Relaxed structures: I4/mmm PbF4(001) on Fm-3m MgO(100)

1 cell of PbF4(001) on 2 of MgO(100), with [010] along [001]; the film is strained by −2.2% and −2.2% in the plane and +0.2% along its normal. The learned potential PET-MAD placed the film on the substrate, for up to three pairs of terminations. DFT then relaxed up to 6 Å on each side of the interface, with the rest of the substrate held and the rest of the film rigid, and the same atoms of each slab alone.

The interface (20 F, 18 Mg, 18 O and 5 Pb atoms), relaxed in r2SCAN+rVV10:
61
Lattice="2.9591 2.9591 0 -2.9591 2.9591 0 0 0 51.84" pbc="T T F"
O 1.477 1.479 6.729
Mg -0.003 2.959 6.745
Mg 2.956 2.959 6.745
O 1.477 4.438 6.729
Mg 1.477 1.479 8.833
Mg 1.477 4.439 8.833
O -0.003 2.958 8.852
O 2.956 2.959 8.852
O 1.478 1.479 10.945
Mg -0.002 2.959 10.928
Mg 2.957 2.959 10.928
O 1.478 4.438 10.945
O 0 0 13.028
Mg -1.48 1.48 13.028
Mg 1.48 1.48 13.028
O 0 2.959 13.028
Mg 0 0 15.12
O -1.48 1.48 15.12
O 1.48 1.48 15.12
Mg 0 2.959 15.12
O 0 0 17.212
Mg -1.48 1.48 17.212
Mg 1.48 1.48 17.212
O 0 2.959 17.212
O -1.479 1.479 19.31
Mg -2.959 2.958 19.323
Mg 0 2.958 19.326
O -1.479 4.438 19.31
Mg -1.479 1.478 21.446
O 0.001 2.958 21.403
Mg -1.479 4.437 21.446
O 0.001 5.917 21.407
O -1.478 4.436 23.498
O 1.481 4.436 23.498
Mg 0.001 5.916 23.533
Mg 0.001 2.957 23.683
F 0.006 2.961 25.675
F -1.615 1.66 27.345
F 1.629 1.66 27.345
Pb 0.006 2.942 27.753
F 0.007 0.99 29.339
F 0.009 3.715 29.616
Pb 0.005 0.854 31.398
F -1.473 2.335 31.396
F 1.486 2.333 31.4
F 0.004 3.814 33.264
F 0.005 0.854 33.387
F 1.486 2.335 35.25
F -1.474 2.333 35.255
Pb 0.005 3.813 35.253
F 0.004 0.855 37.119
F 0.005 3.813 37.241
Pb 0.005 0.854 39.107
F -1.473 2.335 39.104
F 1.486 2.333 39.109
F 0.007 0.854 41.087
F 0.014 3.815 41.11
F -1.459 2.328 43.143
F 1.486 2.328 43.143
Pb 0.014 3.815 43.086
F 0.007 3.815 45.047

The strained slab of I4/mmm PbF4(001) alone (20 F and 5 Pb atoms), relaxed in r2SCAN+rVV10:
25
Lattice="2.9591 2.9591 0 -2.9591 2.9591 0 0 0 33.6" pbc="T T F"
F -0.027 3.76 7.112
F -1.471 2.241 9.012
F 1.457 2.275 9.013
Pb -0.024 3.755 9.071
F 0.01 0.778 10.961
F -0.009 3.744 11.049
Pb 0.006 0.775 12.941
F -1.473 2.256 12.938
F 1.486 2.254 12.942
F 0.005 3.735 14.806
F 0.005 0.775 14.929
F -1.473 2.254 16.797
F 1.486 2.256 16.792
Pb 0.006 3.735 16.795
F 0.005 0.776 18.661
F 0.005 3.734 18.783
Pb 0.006 0.775 20.649
F -1.473 2.256 20.646
F 1.486 2.254 20.651
F 0.007 0.775 22.629
F 0.014 3.736 22.652
Pb 0.014 3.736 24.628
F -1.459 2.249 24.685
F 1.486 2.249 24.685
F 0.007 3.736 26.589
